Relaxed structures: amorphous SiO2/HfO2 with an oxide layer of 50% Nd and 50% Ta

Each slab has the added oxide between SiO2 below and HfO2 above. Learned potentials melted, quenched and relaxed it. DFT then relaxed only its middle, for up to 12 steps.

A slab (Hf24Nd4O112Si24Ta4), relaxed in r2SCAN:
168
Lattice="10.5 0 0 0 10.5 0 0 0 30" pbc="T T F"
O 8.124 0.929 5.37
O 7.974 6.078 5.514
O 0.269 1.223 5.642
O 9.106 3.44 5.571
O 7.489 8.835 5.588
O 5.513 0.102 5.684
Si 9.298 1.867 6.009
Si 7.098 10.354 6.032
O 2.879 0.58 6.183
O 4.642 2.486 6.275
Si 8.251 4.642 6.293
O 5.643 7.14 6.308
Si 7.268 7.373 6.268
O 1.047 9.253 6.447
O 6.774 4.021 6.493
O 4.247 4.987 6.53
Si 1.318 0.357 6.563
Si 4.408 0.924 6.567
O 2.831 7.26 6.627
Si 4.265 6.544 6.95
Si 5.257 3.793 6.962
Si 1.547 7.996 7.353
O 7.22 0.104 7.644
O 9.171 1.807 7.629
O 0.276 7.023 7.636
O 9.016 5.047 7.682
O 8.074 7.434 7.701
O 1.049 0.831 8.1
O 4.71 0.629 8.157
Si 9.333 6.546 8.256
O 5.75 8.758 8.461
O 5.366 3.629 8.574
O 4.401 6.579 8.572
Si 6.03 10.327 8.698
Si 10.263 1.562 8.781
O 2.059 8.61 8.761
O 0.3 3.112 8.933
O 2.837 3.448 9.134
Si 5.006 7.76 9.484
Si 4.372 3.487 9.823
O 9.206 6.305 9.857
Si 1.451 3.519 9.954
O 9.511 1.141 10.14
O 6.284 0.118 10.241
O 6.107 7.093 10.437
Si 2.297 8.646 10.384
O 3.92 8.457 10.476
O 1.378 4.992 10.597
O 4.792 2.214 10.772
O 4.795 4.761 10.783
O 9.223 3.732 10.966
O 1.484 2.367 11.057
O 1.84 10.038 11.072
Si 8.981 5.327 11.157
Si 8.974 2.169 11.35
O 1.637 7.462 11.301
Si 5.968 1.248 11.367
Si 5.878 5.815 11.37
O 7.387 1.998 11.569
O 7.421 5.358 11.702
Si 1.184 5.983 11.872
O 10.08 5.904 12.209
Ta 1.202 0.92 12.293
O 9.904 1.675 12.572
O 5.521 0.533 12.744
O 5.325 6.22 12.839
O 2.095 5.585 13.152
O 2.469 1.707 13.325
O 0.687 10.184 13.709
O 7.14 3.637 13.963
Ta 6.529 5.329 14.24
Nd 3.511 7.246 14.238
Si 5.5 10.332 14.219
O 7.776 6.799 14.292
O 6.715 9.243 14.329
Nd 2.364 3.531 14.615
O 4.102 9.563 14.579
O 4.552 4.798 14.847
O 0.2 3.689 14.984
Si 7.037 7.927 15.235
O 1.321 8.042 15.2
O 5.698 0.944 15.408
O 5.597 7.102 15.48
Ta 0.907 9.981 15.556
O 1.979 0.996 15.869
Nd 7.162 2.718 16.082
O 6.822 5.019 16.118
O 3.075 6.282 16.36
O 9.765 10.139 16.405
Si 0.023 4.163 16.497
O 7.856 8.276 16.574
O 10.482 5.773 16.692
Nd 3.914 0.25 16.849
Hf 4.893 5.353 16.761
Hf 1.368 7.104 16.981
O 5.149 3.359 17.11
O 9.162 3.56 17.201
O 1.476 3.766 17.223
O 2.014 9.256 17.178
O 5.123 8.743 17.541
Hf 8.89 9.163 18.015
O 10.467 7.995 18.341
O 3.849 4.948 18.714
O 7.145 10.264 18.741
O 3.602 2.21 18.827
O 7.109 2.397 18.774
O 6.814 4.96 18.832
O 10.489 10.498 18.958
O 3.588 9.991 19.114
Hf 5.343 3.44 19.203
Hf 1.988 3.464 19.184
Hf 8.653 3.683 19.246
O 2.328 7.256 19.182
Ta 5.766 8.885 19.216
Hf 1.579 9.156 19.177
O 0.05 2.995 19.363
O 7.461 7.833 19.358
O 5.13 7.348 20.222
Hf 3.481 6.102 20.374
Hf 6.961 6.154 20.43
Hf 3.605 0.925 20.505
Hf 7.174 0.954 20.469
Hf 10.44 1.202 20.553
O 1.883 1.992 20.634
O 5.352 2.056 20.68
O 8.677 2.285 20.748
O 2.056 4.743 20.755
O 8.613 5.033 20.75
O 5.47 10.039 20.849
O 5.277 4.85 20.894
O 1.792 10.013 20.965
O 8.79 10.249 20.952
O 0.056 0.785 22.572
O 3.556 0.792 22.569
O 7.056 0.792 22.571
O 0.06 6.035 22.576
O 3.557 6.044 22.573
O 7.056 6.045 22.576
O 0.059 3.509 22.766
O 3.557 3.517 22.769
O 7.06 3.519 22.764
O 0.057 8.759 22.757
O 3.558 8.766 22.771
O 7.056 8.766 22.769
Hf 1.807 4.631 23.058
Hf 5.308 4.635 23.054
Hf 8.811 4.633 23.057
Hf 1.806 9.879 23.05
Hf 5.306 9.883 23.056
Hf 8.808 9.882 23.051
Hf 0.057 2.042 24.157
Hf 3.556 2.044 24.154
Hf 7.057 2.048 24.153
Hf 0.057 7.297 24.155
Hf 3.556 7.295 24.16
Hf 7.056 7.298 24.16
O 1.806 0.749 24.522
O 5.304 0.754 24.525
O 8.806 0.752 24.524
O 1.81 6.002 24.53
O 5.305 6.004 24.528
O 8.807 6.004 24.529
O 1.805 3.191 24.587
O 5.309 3.195 24.579
O 8.807 3.194 24.584
O 1.802 8.444 24.581
O 5.307 8.446 24.588
O 8.811 8.446 24.58

A slab (Hf24Nd4O112Si24Ta4), relaxed in r2SCAN:
168
Lattice="10.5 0 0 0 10.5 0 0 0 29" pbc="T T F"
O 7.371 4.934 5.114
O 4.651 5.591 5.086
O 2.756 3.813 5.322
O 6.246 7.569 5.301
O 1.428 1.684 5.361
O 9.384 2.866 5.356
O 9.777 0.232 5.625
Si 6.162 5.963 5.603
O 4.251 1.66 5.788
Si 10.389 1.69 5.929
Si 8.045 3.649 5.942
Si 3.29 5.213 5.905
O 2.093 6.323 5.917
O 6.211 10.37 5.927
Si 2.782 2.344 6.01
O 6.855 2.518 5.966
O 8.3 8.687 6.074
Si 6.706 8.83 6.247
O 0.492 8.458 6.264
Si 5.757 1.38 6.401
Si 9.676 9.382 6.509
Si 1.117 7.121 6.955
O 6.214 5.723 7.208
O 8.59 4.231 7.382
O 3.717 4.89 7.435
O 10.267 6.33 7.441
O 10.495 1.789 7.561
O 2.528 2.356 7.629
O 6.161 8.542 7.743
O 5.701 1.542 8.014
O 9.468 9.701 8.08
O 0.676 4.146 8.246
Si 9.78 4.975 8.207
Si 5.046 5.304 8.24
O 2.06 7.514 8.227
Si 1.121 2.605 8.403
O 5.562 4.044 9.08
O 4.836 6.655 9.099
Si 5.64 8.074 9.241
Si 5.462 2.457 9.29
O 4.649 9.313 9.627
Si 9.739 9.33 9.616
O 9.184 5.303 9.684
Si 1.702 7.81 9.776
O 0.841 9.19 9.831
O 3.986 2.194 9.927
O 1.093 2.245 9.975
O 9.128 7.896 10.077
O 6.586 1.983 10.336
O 0.869 6.526 10.25
O 9.098 0.007 10.498
Si 9.789 6.513 10.59
O 6.485 7.852 10.649
O 2.869 7.965 10.861
Si 3.863 9.214 11.048
O 3.032 0.082 11.266
Si 3.606 1.569 11.34
Si 0.879 2.583 11.543
Si 6.532 2.075 11.94
O 0.407 4.056 11.931
Si 9.191 0.403 12.061
O 2.433 2.415 12.144
O 10.262 1.636 12.183
O 9.761 6.326 12.199
O 4.919 1.666 12.304
Si 6.165 7.999 12.301
O 4.849 9.012 12.288
O 7.708 1.034 12.494
O 6.888 3.467 12.579
Si 0.103 5.205 13.048
O 9.715 9.714 12.988
O 7.314 8.775 13.127
O 5.766 6.701 13.16
O 1.5 5.437 13.83
O 9.457 4.751 14.146
Nd 8.016 2.914 14.425
Nd 3.454 2.395 14.504
O 1.632 1.055 14.588
Hf 8.624 9.186 14.59
O 5.77 2.098 14.672
O 9.144 0.912 14.894
O 10.494 7.033 15.272
Nd 5.682 6.496 15.384
O 7.926 7.35 15.385
Hf 1.765 6.111 15.726
Ta 0.308 0.787 15.805
O 7.344 4.697 15.785
Ta 9.067 5.857 15.821
O 3.423 7.274 15.769
O 7.031 9.87 15.81
O 4.078 0.594 15.922
O 3.293 4.32 15.9
Ta 5.975 0.91 16.106
O 10.266 9.428 16.054
O 0.153 4.896 16.495
O 7.185 2.173 16.822
O 0.313 2.329 16.794
Nd 3.545 9.094 17.236
O 1.534 0.094 17.596
O 5.658 7.939 17.624
O 5.448 5.347 17.743
O 8.486 5.642 17.714
O 1.568 7.846 17.71
O 5.598 0.041 17.899
Hf 3.718 4.22 17.895
O 2.019 5.461 17.912
O 8.881 0.122 18.024
Hf 7.121 3.94 17.992
O 8.871 8.061 17.961
O 5.034 2.747 18.121
Hf 0.44 3.818 18.229
Hf 0.026 9.179 18.158
Hf 7.217 9.212 18.224
O 8.984 3.298 18.334
O 2.33 2.875 18.503
Hf 5.416 6.665 19.336
Hf 1.781 1.146 19.383
Hf 8.86 1.551 19.431
Hf 8.824 6.622 19.433
Ta 1.872 6.739 19.37
O 3.532 7.73 19.392
Hf 5.484 1.295 19.462
O 7.068 2.544 19.627
O 0.206 2.381 19.748
O 0.204 7.716 19.731
O 7.107 7.814 19.73
O 3.624 0.33 19.791
O 3.679 5.237 19.807
O 0.19 5.257 19.777
O 7.1 5.262 19.818
O 0.204 10.359 19.872
O 7.109 10.49 19.89
O 1.889 1.153 21.517
O 5.384 1.152 21.511
O 8.893 1.155 21.509
O 1.89 6.402 21.513
O 5.387 6.403 21.513
O 8.89 6.406 21.51
O 1.888 3.88 21.706
O 5.385 3.881 21.702
O 8.886 3.883 21.703
O 1.89 9.129 21.704
O 5.386 9.131 21.709
O 8.889 9.135 21.705
Hf 0.136 5 21.996
Hf 3.636 5.001 21.998
Hf 7.136 5 21.996
Hf 3.637 10.249 22.002
Hf 7.137 10.248 21.996
Hf 0.141 10.251 21.997
Hf 1.887 2.416 23.098
Hf 5.385 2.415 23.092
Hf 8.887 2.414 23.091
Hf 1.887 7.665 23.096
Hf 5.387 7.664 23.097
Hf 8.888 7.667 23.093
O 0.137 1.125 23.468
O 3.638 1.126 23.471
O 7.138 1.125 23.462
O 0.135 3.566 23.522
O 3.637 3.567 23.524
O 7.134 3.564 23.518
O 0.138 6.377 23.465
O 3.637 6.375 23.468
O 7.139 6.375 23.465
O 0.138 8.818 23.522
O 3.636 8.816 23.529
O 7.138 8.816 23.521

A slab (Hf24Nd4O112Si24Ta4), relaxed in r2SCAN:
168
Lattice="10.5 0 0 0 10.5 0 0 0 30" pbc="T T F"
O 0.847 8.879 5.31
O 0.932 1.259 5.526
O 0.265 6.257 5.637
O 2.784 7.264 5.653
Si 1.23 7.497 6.081
O 1.045 3.868 6.231
Si 0.783 10.255 6.162
O 8.918 4.305 6.299
O 5.348 8.243 6.263
O 4.71 5.647 6.39
Si 10.377 4.962 6.544
Si 4.135 7.156 6.51
Si 1.398 2.364 6.655
O 9.794 10.191 6.758
O 8.168 1.87 6.881
O 4.761 0.127 7.047
O 2.973 2.084 6.957
O 6.418 3.913 7.077
O 2.071 10.156 7.18
Si 7.937 3.423 7.254
Si 5.804 9.42 7.331
O 7.31 9.97 7.263
Si 8.584 0.428 7.505
Si 3.33 0.616 7.586
Si 5.347 4.935 7.706
O 1.03 7.616 7.71
O 0.608 2.029 8.036
O 10.328 5.417 8.106
O 3.703 7.353 8.068
O 4.253 4.157 8.615
O 5.888 6.121 8.728
O 8.192 3.64 8.828
O 5.713 8.797 8.835
Si 0.256 6.779 8.875
O 9.165 0.664 9.027
Si 4.938 7.411 9.125
O 3.46 0.611 9.194
Si 10.464 1.518 9.422
O 9.618 7.824 9.401
Si 4.023 3.694 10.165
O 1.195 6.411 10.165
O 1.045 0.697 10.296
O 2.687 2.792 10.317
Si 8.676 3.571 10.347
O 10.044 2.713 10.424
Si 2.624 1.155 10.466
O 5.26 2.788 10.692
O 8.974 5.091 10.731
O 4.551 7.407 10.685
Si 9.43 8.498 10.877
O 3.923 4.944 11.18
O 8.986 9.964 11.199
O 7.699 2.898 11.437
Si 1.141 6.899 11.73
O 8.469 7.466 11.683
O 0.443 8.395 11.655
O 3.057 0.579 11.866
Si 4.114 6.384 11.861
Si 6.202 2.607 11.995
Si 8.954 5.982 12.062
O 2.628 6.865 12.382
O 6.145 1.055 12.515
O 0.02 6.025 12.557
Nd 10.156 0.126 12.967
O 7.848 5.386 13.051
O 5.235 6.389 13.056
O 5.797 3.54 13.25
Si 6.643 6.112 13.876
Nd 3.165 0.474 14.049
Si 6.609 0.469 13.956
O 8.142 10.482 14.078
O 0.754 1.956 14.2
O 1.245 9.533 14.227
O 7.299 7.521 14.361
O 5.394 10.022 14.539
O 1.597 4.921 14.693
O 4.048 2.318 14.861
O 6.755 1.716 15.024
Ta 5.575 3.261 15.228
Ta 0.508 3.552 15.193
O 6.42 5.164 15.188
O 9.175 3.945 15.505
O 9.562 8.802 15.525
Si 8.183 7.95 15.673
Ta 1.087 9.155 16.069
O 3.038 9.581 16.081
O 8.516 6.588 16.473
O 7.179 8.893 16.525
Hf 5.037 9.279 16.526
Nd 8.328 0.482 16.618
O 4.465 4.042 16.672
Nd 2.694 5.581 16.673
O 1.112 7.408 16.832
O 0.401 0.187 16.874
O 6.802 3.233 16.933
O 1.137 3.596 16.928
Ta 7.988 4.815 16.916
O 4.757 7.34 16.879
O 6.028 0.422 17.282
O 9.242 4.549 18.187
O 6.601 5.416 18.272
O 9.375 1.634 18.528
Hf 5.307 3.779 18.564
O 4.191 2.015 18.741
O 4.027 5.481 18.735
O 1.765 9.096 18.687
O 9.659 9.058 18.65
O 4.654 9.193 18.713
O 1.333 5.538 18.794
Hf 5.468 7.085 18.816
O 1.484 1.981 18.903
Hf 0.398 3.672 19.023
Hf 0.562 7.447 19.032
Hf 0.501 0.242 19.061
Hf 5.65 0.624 19.206
O 6.666 2.493 19.518
O 7.092 7.832 19.535
O 7.328 0.088 20.116
Hf 8.425 1.909 20.3
Hf 8.493 8.876 20.306
Hf 3.172 9.071 20.276
Hf 2.956 2.058 20.356
Hf 2.917 5.492 20.41
O 1.999 7.357 20.464
O 1.973 0.212 20.566
O 9.712 3.439 20.646
O 1.849 3.788 20.562
O 9.778 0.249 20.749
O 4.425 3.813 20.653
O 4.497 7.234 20.651
O 9.856 7.377 20.659
O 4.452 0.274 20.799
O 3.328 1.989 22.41
O 8.575 1.987 22.406
O 3.323 5.481 22.412
O 8.572 5.481 22.414
O 3.326 8.98 22.413
O 8.575 8.978 22.412
O 0.601 1.984 22.607
O 5.852 1.982 22.602
O 0.598 5.483 22.615
O 5.85 5.481 22.609
O 0.601 8.98 22.61
O 5.851 8.981 22.607
Hf 4.739 0.233 22.896
Hf 9.989 0.232 22.893
Hf 4.735 3.732 22.895
Hf 9.986 3.732 22.899
Hf 4.736 7.23 22.896
Hf 9.986 7.232 22.902
Hf 2.073 1.983 23.994
Hf 7.323 1.983 23.99
Hf 2.072 5.481 23.999
Hf 7.321 5.481 23.997
Hf 2.072 8.98 23.997
Hf 7.321 8.98 23.995
O 0.926 0.233 24.42
O 3.366 0.234 24.366
O 6.176 0.234 24.42
O 8.614 0.235 24.36
O 0.923 3.73 24.426
O 3.364 3.732 24.368
O 6.173 3.731 24.42
O 8.614 3.731 24.37
O 0.923 7.234 24.43
O 3.363 7.231 24.367
O 6.173 7.232 24.422
O 8.613 7.232 24.372
